Relaxed structures: F-43m BAs(110) on Fm-3m CaF2(110)

4 cells of BAs(110) on 3 of CaF2(110), with [1-10] along [1-1-2]; the film is strained by −1.7% and −1.7% in the plane and +0.6% along its normal. The learned potential PET-MAD placed the film on the substrate, for up to three pairs of terminations. DFT then relaxed up to 6 Å on each side of the interface, with the rest of the substrate held and the rest of the film rigid, and the same atoms of each slab alone.

The interface (56 As, 56 B, 30 Ca and 60 F atoms), relaxed in r2SCAN+rVV10:
202
Lattice="3.8374 5.4269 0 -7.6747 5.4269 0 0 0 56" pbc="T T F"
F 0.003 1.426 6.69
F -3.834 4 6.698
F 0.003 4 6.698
F -3.835 6.853 6.69
F 0.003 6.853 6.69
F -3.834 9.427 6.698
Ca -1.916 2.713 6.878
Ca -5.753 8.14 6.878
Ca -1.916 8.14 6.878
Ca -7.673 5.427 8.549
Ca -3.836 5.427 8.549
Ca 0.001 5.427 8.549
F -5.754 4.078 8.654
F -1.916 4.078 8.654
F 1.921 4.078 8.654
F -5.754 6.775 8.652
F -1.917 6.775 8.652
F 1.921 6.775 8.652
F 0.001 1.355 10.536
F -3.836 4.071 10.537
F 0.001 4.071 10.537
F -3.836 6.782 10.536
F 0.001 6.782 10.536
F -3.836 9.498 10.537
Ca -1.918 2.713 10.571
Ca 1.919 2.713 10.571
Ca -1.918 8.14 10.571
Ca 0 0 12.465
F -1.919 1.357 12.465
F -5.756 4.07 12.465
F -1.919 4.07 12.465
F 1.919 4.07 12.465
Ca -3.837 5.427 12.465
Ca 0 5.427 12.465
F -5.756 6.784 12.465
F -1.919 6.784 12.465
F 0 1.357 14.384
Ca -1.919 2.713 14.384
Ca 1.919 2.713 14.384
F -3.837 4.07 14.384
F 0 4.07 14.384
F -3.837 6.784 14.384
F 0 6.784 14.384
Ca -1.919 8.14 14.384
F -3.837 9.497 14.384
Ca 0 0 16.303
F -1.919 1.357 16.303
F -5.756 4.07 16.303
F -1.919 4.07 16.303
F 1.919 4.07 16.303
Ca -3.837 5.427 16.303
Ca 0 5.427 16.303
F -5.756 6.784 16.303
F -1.919 6.784 16.303
F 0 1.357 18.222
Ca -1.919 2.713 18.222
Ca 1.919 2.713 18.222
F -3.837 4.07 18.222
F 0 4.07 18.222
F -3.837 6.784 18.222
F 0 6.784 18.222
Ca -1.919 8.14 18.222
F -3.837 9.497 18.222
F -1.932 4.076 20.106
Ca -7.648 5.414 20.113
Ca -0.026 5.442 20.124
F -5.753 6.785 20.116
F 1.926 6.768 20.098
F -5.69 4.048 20.186
F 1.868 4.085 20.157
Ca -3.841 5.445 20.157
F -1.937 6.785 20.16
Ca -1.895 2.702 21.945
F 0.002 1.401 21.968
F -3.907 6.833 22.044
F 0.045 6.865 21.979
F -3.802 9.527 21.986
Ca 1.904 2.779 22.081
Ca -1.947 8.112 22.149
F -3.712 4.099 22.219
F -0.151 4.149 22.155
F 1.966 4.305 23.732
F -1.933 6.26 23.698
Ca -0.011 0.117 23.871
F -1.865 1.614 23.932
F -5.85 4.143 23.938
Ca 0.215 5.633 23.893
F -5.804 6.835 23.921
Ca -4.043 5.515 23.957
F -0.404 4.712 25.862
As 0.8 1.862 26.829
As -1.167 7.312 26.836
As -3.061 4.603 26.862
As 2.748 4.591 26.86
B -1.09 5.235 27.028
B -3.227 2.66 27.324
B -6.991 5.365 27.414
B -5.095 8.075 27.363
As -2.008 1.825 28.693
B -0.084 2.502 28.702
As -5.809 4.515 28.748
As -0.106 4.542 28.695
B -3.905 5.202 28.698
B 1.818 5.216 28.705
As -3.898 7.236 28.72
B -1.976 7.914 28.696
As 0.87 1.821 30.398
B -2.956 2.495 30.424
As -2.953 4.534 30.401
As 2.789 4.539 30.398
B -6.797 5.209 30.434
B -1.026 5.2 30.413
As -1.04 7.24 30.402
B -4.878 7.924 30.424
As -1.997 1.817 32.108
B -0.07 2.488 32.109
As -5.835 4.53 32.108
As -0.079 4.53 32.108
B -3.908 5.202 32.109
B 1.849 5.202 32.109
As -3.916 7.244 32.108
B -1.989 7.915 32.109
As 0.881 1.817 33.809
B -2.948 2.488 33.81
As -2.957 4.53 33.809
As 2.799 4.53 33.809
B -6.785 5.202 33.81
B -1.029 5.202 33.81
As -1.038 7.244 33.809
B -4.867 7.915 33.81
As -1.997 1.817 35.51
B -0.07 2.488 35.511
As -5.835 4.53 35.51
As -0.079 4.53 35.51
B -3.908 5.202 35.511
B 1.849 5.202 35.511
As -3.916 7.244 35.51
B -1.989 7.915 35.511
As 0.881 1.817 37.211
B -2.948 2.488 37.212
As -2.957 4.53 37.211
As 2.799 4.53 37.211
B -6.785 5.202 37.212
B -1.029 5.202 37.212
As -1.038 7.244 37.211
B -4.867 7.915 37.212
As -1.997 1.817 38.912
B -0.07 2.488 38.913
As -5.835 4.53 38.912
As -0.079 4.53 38.912
B -3.908 5.202 38.913
B 1.849 5.202 38.913
As -3.916 7.244 38.912
B -1.989 7.915 38.913
As 0.881 1.817 40.613
B -2.948 2.488 40.614
As -2.957 4.53 40.613
As 2.799 4.53 40.613
B -6.785 5.202 40.614
B -1.029 5.202 40.614
As -1.038 7.244 40.613
B -4.867 7.915 40.614
As -1.997 1.817 42.314
B -0.07 2.488 42.315
As -5.835 4.53 42.314
As -0.079 4.53 42.314
B -3.908 5.202 42.315
B 1.849 5.202 42.315
As -3.916 7.244 42.314
B -1.989 7.915 42.315
As 0.881 1.817 44.015
B -2.948 2.488 44.015
As -2.957 4.53 44.015
As 2.799 4.53 44.015
B -6.785 5.202 44.015
B -1.029 5.202 44.015
As -1.038 7.244 44.015
B -4.867 7.915 44.015
As -1.999 1.824 45.716
B -0.071 2.493 45.696
As -5.836 4.537 45.716
As -0.08 4.537 45.716
B -3.908 5.207 45.696
B 1.848 5.207 45.696
As -3.918 7.251 45.716
B -1.99 7.92 45.696
As 0.892 1.814 47.409
B -2.949 2.493 47.433
As -2.945 4.527 47.409
As 2.811 4.527 47.409
B -6.786 5.207 47.433
B -1.03 5.207 47.433
As -1.027 7.241 47.409
B -4.868 7.92 47.433
B -0.306 2.655 48.75
B -4.143 5.368 48.75
B 1.613 5.368 48.75
B -2.225 8.082 48.75
As -2.08 1.877 49.299
As -5.918 4.59 49.299
As -0.162 4.59 49.299
As -3.999 7.304 49.299

The strained slab of F-43m BAs(110) alone (56 As and 56 B atoms), relaxed in r2SCAN+rVV10:
112
Lattice="3.8374 5.4269 0 -7.6747 5.4269 0 0 0 35.84" pbc="T T F"
As 0.767 1.9 6.669
As -3.071 4.614 6.669
As 2.685 4.614 6.669
As -1.152 7.327 6.669
B -3.211 2.678 7.225
B -7.049 5.391 7.225
B -1.293 5.392 7.225
B -5.13 8.105 7.225
As -2.008 1.828 8.569
B -0.09 2.507 8.552
As -5.845 4.541 8.57
As -0.089 4.541 8.569
B -3.928 5.22 8.552
B 1.828 5.22 8.552
As -3.926 7.254 8.57
B -2.009 7.934 8.552
As 0.86 1.835 10.257
B -2.971 2.509 10.284
As -2.978 4.548 10.257
As 2.778 4.548 10.257
B -6.809 5.222 10.284
B -1.053 5.222 10.284
As -1.059 7.262 10.257
B -4.89 7.936 10.284
As -2.014 1.832 11.967
B -0.086 2.503 11.967
As -5.851 4.545 11.967
As -0.095 4.545 11.967
B -3.924 5.216 11.967
B 1.832 5.216 11.967
As -3.932 7.259 11.967
B -2.005 7.93 11.967
As 0.864 1.832 13.668
B -2.965 2.503 13.668
As -2.973 4.545 13.668
As 2.783 4.545 13.668
B -6.802 5.216 13.668
B -1.046 5.216 13.668
As -1.054 7.259 13.668
B -4.883 7.93 13.668
As -2.014 1.832 15.368
B -0.086 2.503 15.369
As -5.851 4.545 15.368
As -0.095 4.545 15.368
B -3.924 5.216 15.369
B 1.832 5.216 15.369
As -3.932 7.259 15.368
B -2.005 7.93 15.369
As 0.864 1.832 17.069
B -2.965 2.503 17.07
As -2.973 4.545 17.069
As 2.783 4.545 17.069
B -6.802 5.216 17.07
B -1.046 5.216 17.07
As -1.054 7.259 17.069
B -4.883 7.93 17.07
As -2.014 1.832 18.77
B -0.086 2.503 18.771
As -5.851 4.545 18.77
As -0.095 4.545 18.77
B -3.924 5.216 18.771
B 1.832 5.216 18.771
As -3.932 7.259 18.77
B -2.005 7.93 18.771
As 0.864 1.832 20.471
B -2.965 2.503 20.472
As -2.973 4.545 20.471
As 2.783 4.545 20.471
B -6.802 5.216 20.472
B -1.046 5.216 20.472
As -1.054 7.259 20.471
B -4.883 7.93 20.472
As -2.014 1.832 22.172
B -0.086 2.503 22.173
As -5.851 4.545 22.172
As -0.095 4.545 22.172
B -3.924 5.216 22.173
B 1.832 5.216 22.173
As -3.932 7.259 22.172
B -2.005 7.93 22.173
As 0.864 1.832 23.873
B -2.965 2.503 23.874
As -2.973 4.545 23.873
As 2.783 4.545 23.873
B -6.802 5.216 23.874
B -1.046 5.216 23.874
As -1.054 7.259 23.873
B -4.883 7.93 23.874
As -2.015 1.839 25.575
B -0.087 2.508 25.554
As -5.853 4.552 25.575
As -0.097 4.552 25.575
B -3.925 5.222 25.554
B 1.831 5.222 25.554
As -3.934 7.265 25.575
B -2.006 7.935 25.554
As 0.875 1.829 27.267
B -2.965 2.508 27.291
As -2.962 4.542 27.267
As 2.794 4.542 27.267
B -6.803 5.222 27.291
B -1.047 5.222 27.291
As -1.043 7.256 27.267
B -4.884 7.935 27.291
B -0.322 2.67 28.609
B -4.16 5.383 28.609
B 1.596 5.383 28.609
B -2.241 8.097 28.609
As -2.097 1.892 29.157
As -5.934 4.605 29.157
As -0.178 4.605 29.157
As -4.016 7.319 29.157
